Relaxed structures from a DFT study of Ge on Al's site next to interstitial H in Al2O3 (R-3c)

They can include metastable forms, forms that only their symmetry keeps from distorting, and reference structures, such as a clean host or a free molecule. Many lattices were held, and may come from another functional. Learned potentials proposed many of the starting structures, and made any amorphous part.

A supercell with the defect (31 Al, 1 Ge, 1 H and 48 O atoms), relaxed in r2SCAN:
81
Lattice="4.7596 8.2438 0 9.5191 0 0 4.7596 -2.7479 -8.6642" pbc="T T T"
Al 11.898 4.122 -8.461
Al 9.521 0.006 -8.414
Al 14.281 -0.005 -8.414
Al 16.651 4.122 -8.414
O 5.687 -1.386 -7.592
O 10.443 -1.367 -7.559
O 7.865 -0.108 -7.579
O 12.631 -0.117 -7.558
O 10.254 1.499 -7.592
O 15.009 1.488 -7.579
O 8.059 2.745 -7.58
O 12.816 2.751 -7.606
O 10.251 4.012 -7.606
O 14.993 4.01 -7.591
O 12.625 5.605 -7.606
O 17.378 5.608 -7.558
Al 7.138 1.374 -6.737
Al 11.904 1.378 -6.741
Al 9.518 5.49 -6.741
Al 14.272 5.499 -6.742
Al 7.133 -1.371 -6.268
Al 9.519 2.742 -6.267
Al 14.283 2.752 -6.267
Al 11.898 -1.374 -6.217
O 4.056 -1.483 -5.402
O 8.778 -1.493 -5.429
O 6.406 0.114 -5.423
O 11.153 0.132 -5.402
O 8.596 1.37 -5.422
O 13.357 1.387 -5.428
O 6.415 2.637 -5.422
O 11.172 2.643 -5.424
O 8.801 4.227 -5.429
O 13.542 4.232 -5.424
O 10.982 5.491 -5.424
O 15.726 5.472 -5.402
Al 4.772 0.03 -4.558
Al 9.485 -0.003 -4.558
Al 7.158 4.097 -4.558
Al 11.898 4.122 -4.576
Al 7.138 1.375 -4.097
Al 11.896 1.418 -4.095
Al 9.558 5.476 -4.095
Al 14.241 5.473 -4.095
H 7.137 6.87 -4.073
O 12.64 2.891 -3.256
O 10.458 4.094 -3.256
O 12.593 5.383 -3.255
O 8.005 0.022 -3.24
O 3.409 0.23 -3.164
O 10.244 1.246 -3.246
O 5.532 1.3 -3.24
O 7.876 2.804 -3.24
O 5.697 4.129 -3.247
O 8.012 5.176 -3.166
O 10.232 6.994 -3.246
O 14.751 6.965 -3.168
Ge 7.138 6.871 -2.588
Al 9.525 2.734 -2.405
Al 4.767 2.762 -2.405
Al 11.882 6.871 -2.405
Al 9.46 0 -1.912
Al 4.787 0.051 -1.911
Al 7.168 4.073 -1.911
Al 11.898 4.122 -1.933
O 1.647 -0.124 -1.126
O 6.404 -0.107 -1.06
O 8.788 1.478 -1.06
O 10.987 2.738 -1.088
O 6.225 2.751 -1.06
O 4.034 4.023 -1.089
O 6.421 5.61 -1.127
O 11.156 5.604 -1.089
O 8.59 6.879 -1.125
O 4.055 1.516 -1.048
O 8.804 3.974 -1.048
O 13.318 6.876 -1.048
Al 2.392 1.379 -0.249
Al 7.138 1.375 -0.207
Al 4.748 5.505 -0.249
Al 9.516 5.483 -0.249

A supercell with the defect (31 Al, 1 Ge, 1 H and 48 O atoms), relaxed in HSE06:
81
Lattice="4.7596 8.2438 0 9.5191 0 0 4.7596 -2.7479 -8.6642" pbc="T T T"
Al 9.522 0.007 -8.414
Al 14.281 -0.006 -8.414
Al 11.898 4.122 -8.45
Al 16.65 4.122 -8.414
O 5.686 -1.387 -7.593
O 10.443 -1.366 -7.559
O 7.864 -0.108 -7.581
O 12.631 -0.118 -7.558
O 10.255 1.499 -7.593
O 15.009 1.488 -7.581
O 8.059 2.744 -7.581
O 12.817 2.751 -7.608
O 10.25 4.011 -7.607
O 14.992 4.011 -7.592
O 12.624 5.606 -7.607
O 17.377 5.608 -7.559
Al 7.138 1.374 -6.739
Al 11.905 1.377 -6.741
Al 9.517 5.489 -6.741
Al 14.272 5.501 -6.741
Al 7.131 -1.37 -6.266
Al 9.519 2.74 -6.266
Al 14.285 2.753 -6.266
Al 11.898 -1.374 -6.219
O 4.051 -1.484 -5.399
O 8.777 -1.493 -5.431
O 6.404 0.115 -5.424
O 11.157 0.128 -5.399
O 8.597 1.368 -5.424
O 13.357 1.388 -5.431
O 6.417 2.639 -5.424
O 11.173 2.641 -5.425
O 8.802 4.226 -5.432
O 13.543 4.233 -5.425
O 10.98 5.491 -5.425
O 15.728 5.477 -5.399
Al 4.769 0.031 -4.558
Al 9.486 -0.006 -4.558
Al 7.16 4.099 -4.558
Al 11.898 4.122 -4.577
Al 7.138 1.375 -4.097
Al 11.897 1.417 -4.092
Al 9.556 5.475 -4.092
Al 14.241 5.475 -4.093
H 7.137 6.868 -4.039
O 12.641 2.892 -3.257
O 10.46 4.093 -3.257
O 12.592 5.382 -3.256
O 8.001 0.023 -3.241
O 3.414 0.234 -3.166
O 10.244 1.246 -3.247
O 5.534 1.302 -3.241
O 7.877 2.8 -3.241
O 5.697 4.129 -3.248
O 8.013 5.169 -3.168
O 10.232 6.994 -3.248
O 14.745 6.967 -3.169
Ge 7.139 6.871 -2.558
Al 9.526 2.734 -2.408
Al 4.767 2.763 -2.408
Al 11.881 6.871 -2.409
Al 9.456 0 -1.915
Al 4.789 0.054 -1.915
Al 7.171 4.07 -1.915
Al 11.898 4.122 -1.934
O 1.649 -0.128 -1.132
O 6.403 -0.107 -1.06
O 8.788 1.477 -1.06
O 10.987 2.737 -1.089
O 6.226 2.752 -1.06
O 4.035 4.024 -1.089
O 6.424 5.615 -1.133
O 11.155 5.605 -1.09
O 8.585 6.88 -1.131
O 4.055 1.517 -1.048
O 8.805 3.973 -1.048
O 13.317 6.876 -1.048
Al 2.393 1.38 -0.25
Al 4.747 5.505 -0.25
Al 9.516 5.482 -0.25
Al 7.138 1.374 -0.21

A supercell with the defect (31 Al, 1 Ge, 1 H and 48 O atoms), relaxed in PBEsol:
81
Lattice="4.7596 8.2438 0 9.5191 0 0 4.7596 -2.7479 -8.6642" pbc="T T T"
Al 11.898 4.122 -8.463
Al 9.521 0.006 -8.411
Al 14.282 -0.005 -8.41
Al 16.651 4.121 -8.411
O 5.688 -1.386 -7.592
O 10.444 -1.366 -7.557
O 7.864 -0.11 -7.579
O 12.631 -0.119 -7.556
O 10.254 1.5 -7.592
O 15.009 1.489 -7.579
O 8.06 2.744 -7.58
O 12.817 2.751 -7.606
O 10.251 4.01 -7.605
O 14.992 4.009 -7.591
O 12.624 5.606 -7.605
O 17.377 5.609 -7.556
Al 7.138 1.374 -6.74
Al 11.904 1.379 -6.744
Al 9.519 5.489 -6.744
Al 14.271 5.499 -6.745
Al 7.134 -1.371 -6.266
Al 9.519 2.743 -6.266
Al 14.282 2.751 -6.266
Al 11.899 -1.374 -6.215
O 4.059 -1.483 -5.402
O 8.78 -1.495 -5.427
O 6.407 0.115 -5.423
O 11.152 0.134 -5.402
O 8.595 1.371 -5.422
O 13.354 1.386 -5.427
O 6.415 2.636 -5.422
O 11.172 2.642 -5.424
O 8.801 4.229 -5.428
O 13.542 4.232 -5.425
O 10.982 5.491 -5.424
O 15.725 5.47 -5.402
Al 4.771 0.032 -4.558
Al 9.484 -0.004 -4.558
Al 7.159 4.097 -4.559
Al 11.898 4.122 -4.578
Al 7.138 1.375 -4.097
Al 11.892 1.419 -4.093
Al 9.56 5.478 -4.094
Al 14.242 5.47 -4.094
H 7.137 6.87 -4.111
O 12.639 2.892 -3.256
O 10.459 4.094 -3.256
O 12.593 5.382 -3.255
O 8.008 0.023 -3.24
O 3.407 0.232 -3.161
O 10.243 1.244 -3.244
O 5.531 1.297 -3.239
O 7.874 2.807 -3.24
O 5.699 4.129 -3.246
O 8.014 5.177 -3.163
O 10.231 6.996 -3.245
O 14.751 6.963 -3.165
Ge 7.138 6.872 -2.604
Al 9.524 2.736 -2.406
Al 4.766 2.76 -2.406
Al 11.884 6.872 -2.407
Al 4.788 0.047 -1.905
Al 9.463 0.002 -1.906
Al 7.165 4.074 -1.906
Al 11.898 4.122 -1.93
O 1.646 -0.124 -1.123
O 6.407 -0.109 -1.059
O 8.788 1.481 -1.058
O 6.223 2.749 -1.058
O 10.985 2.739 -1.087
O 4.035 4.021 -1.088
O 6.421 5.61 -1.125
O 11.158 5.606 -1.088
O 8.59 6.88 -1.122
O 4.056 1.516 -1.047
O 8.804 3.973 -1.047
O 13.318 6.877 -1.047
Al 2.391 1.378 -0.252
Al 4.749 5.505 -0.252
Al 9.515 5.484 -0.252
Al 7.138 1.375 -0.208

A supercell with the defect (31 Al, 1 Ge, 1 H and 48 O atoms), relaxed in RPBE:
81
Lattice="4.7596 8.2438 0 9.5191 0 0 4.7596 -2.7479 -8.6642" pbc="T T T"
Al 11.898 4.122 -8.469
Al 9.521 0.006 -8.41
Al 14.281 -0.005 -8.409
Al 16.651 4.121 -8.41
O 5.684 -1.385 -7.592
O 10.44 -1.366 -7.555
O 7.866 -0.106 -7.578
O 12.633 -0.115 -7.554
O 10.255 1.497 -7.592
O 15.011 1.485 -7.578
O 8.056 2.745 -7.579
O 12.813 2.752 -7.605
O 10.253 4.014 -7.605
O 14.995 4.012 -7.591
O 12.626 5.602 -7.605
O 17.379 5.606 -7.555
Al 7.138 1.374 -6.739
Al 11.903 1.379 -6.746
Al 9.52 5.489 -6.746
Al 14.271 5.498 -6.746
Al 7.135 -1.372 -6.266
Al 9.519 2.744 -6.266
Al 14.282 2.751 -6.266
Al 11.899 -1.374 -6.207
O 4.064 -1.478 -5.405
O 8.779 -1.491 -5.426
O 6.407 0.111 -5.421
O 11.146 0.136 -5.406
O 8.599 1.372 -5.421
O 13.358 1.385 -5.426
O 6.411 2.639 -5.421
O 11.17 2.647 -5.424
O 8.799 4.227 -5.427
O 13.539 4.228 -5.425
O 10.987 5.49 -5.424
O 15.726 5.464 -5.406
Al 4.773 0.031 -4.559
Al 9.484 -0.002 -4.559
Al 7.158 4.095 -4.559
Al 11.898 4.122 -4.577
Al 7.138 1.375 -4.096
Al 11.891 1.421 -4.096
Al 9.562 5.479 -4.097
Al 14.241 5.467 -4.097
H 7.138 6.871 -4.126
O 12.642 2.888 -3.256
O 10.455 4.094 -3.256
O 12.596 5.386 -3.255
O 8.006 0.021 -3.239
O 3.401 0.229 -3.16
O 10.245 1.247 -3.244
O 5.531 1.299 -3.239
O 7.876 2.805 -3.239
O 5.695 4.129 -3.245
O 8.015 5.184 -3.161
O 10.233 6.992 -3.245
O 14.757 6.958 -3.164
Ge 7.138 6.871 -2.625
Al 9.524 2.736 -2.404
Al 4.766 2.76 -2.405
Al 11.884 6.871 -2.405
Al 4.787 0.046 -1.902
Al 9.464 0.003 -1.903
Al 7.164 4.075 -1.902
Al 11.898 4.122 -1.93
O 1.643 -0.118 -1.12
O 6.406 -0.105 -1.058
O 8.785 1.478 -1.057
O 6.226 2.748 -1.058
O 10.989 2.74 -1.087
O 4.033 4.024 -1.088
O 6.417 5.604 -1.121
O 11.156 5.602 -1.088
O 8.597 6.88 -1.119
O 4.053 1.512 -1.046
O 8.802 3.976 -1.046
O 13.322 6.877 -1.046
Al 2.39 1.378 -0.251
Al 4.75 5.505 -0.251
Al 9.516 5.485 -0.251
Al 7.138 1.374 -0.204
